Orthorhombic As2SeO6 from first principles

As2SeO6 was modelled from Bi2SeO6 (Ccce; itself a constructed crystal) by replacing Bi by As.

Method
Structure relaxed by PBEsol in the program VASP. Also run on that structure: the hybrid HSE06 (VASP). Relaxed separately: r2SCAN (VASP).

Computing times, on virtual CPUs of a shared Intel Xeon server
Method | k-points | One run
PBEsol (VASP) | 5×5×5 | 5.7 min on 1 CPU
r2SCAN (VASP) | 5×5×5 | 2.6 min on 6 CPUs
TASK (VASP) | 5×5×5 | 8.3 min on 1 CPU
HSE06 (VASP) | 3×3×3 | 7.4 min on 16 CPUs
HSE12s (VASP) | 3×3×3 | 7.3 min on 16 CPUs
One run is the wall time to compute the 18-atom cell from scratch, at fixed geometry with those k-points, plus any analysis of its bands, orbitals and charges, which differs between methods.

A machine-learned potential finds that this structure, once disturbed, distorts and gains at least 173 meV per atom. Optical values are for the mean permittivity over polarisations, from direct transitions, broadened by 0.1 eV or more, and lack excitons, local fields and phonons. They have a k-mesh of their own (8×8×8), which can leave them a few per cent off. For HSE06 they come from the transitions of PBEsol, all moved by the difference between the direct gaps, which can jump by a few tenths of an eV where that gap changes its k-point or its bands. The onset of absorption is not the band gap. In tests on known crystals, it was typically 23% too low in PBEsol and 8% too low in r2SCAN, but 9% too high with the hybrid HSE06. In tests on transparent crystals, the index at 589 nm was typically 11% too high in PBEsol and 6% too high in r2SCAN, and 3 or 4% off with the hybrid HSE06.

Properties
Property | PBEsol | HSE06 | r2SCAN
Band gap (eV) | 1.53 | 2.60 | 0.95
Formation energy (eV/atom) | −0.729 | n/a | −0.681
Volume per atom (Å³) | 11.47 | n/a | 12.52
Onset of strong absorption (10 per μm), in eV | 2.56 | 3.58 | 2.48
Reflectance at 589 nm (%) | 27.2 | 21.6 | 24.5

In PBEsol the gap is direct; the valence edge is mainly O p and As s; the conduction edge is mainly As p. The machine-learned potential MACE-MPA-0 has no result, as its cell changes shape by over a third as it relaxes.

Structure
The crystal is orthorhombic (Ccce). Its primitive cell in extended XYZ format, in Å:
18
Lattice="2.6174 -7.2129 0 2.6174 7.2129 0 0 0 5.4665" pbc="T T T"
O 1.309 -3.606 4.506
O 1.309 3.606 3.693
O 1.309 3.606 0.96
O 1.309 -3.606 1.773
O 0.897 -1.107 0.901
O 1.72 1.107 1.832
O 4.338 1.107 0.901
O 3.515 -1.107 1.832
O 0.897 1.107 4.565
O 1.72 -1.107 3.634
O 4.338 -1.107 4.565
O 3.515 1.107 3.634
Se 0 0 0
Se 2.617 0 2.733
As 2.617 -2.496 0
As 2.617 -4.717 2.733
As 2.617 2.496 0
As 2.617 4.717 2.733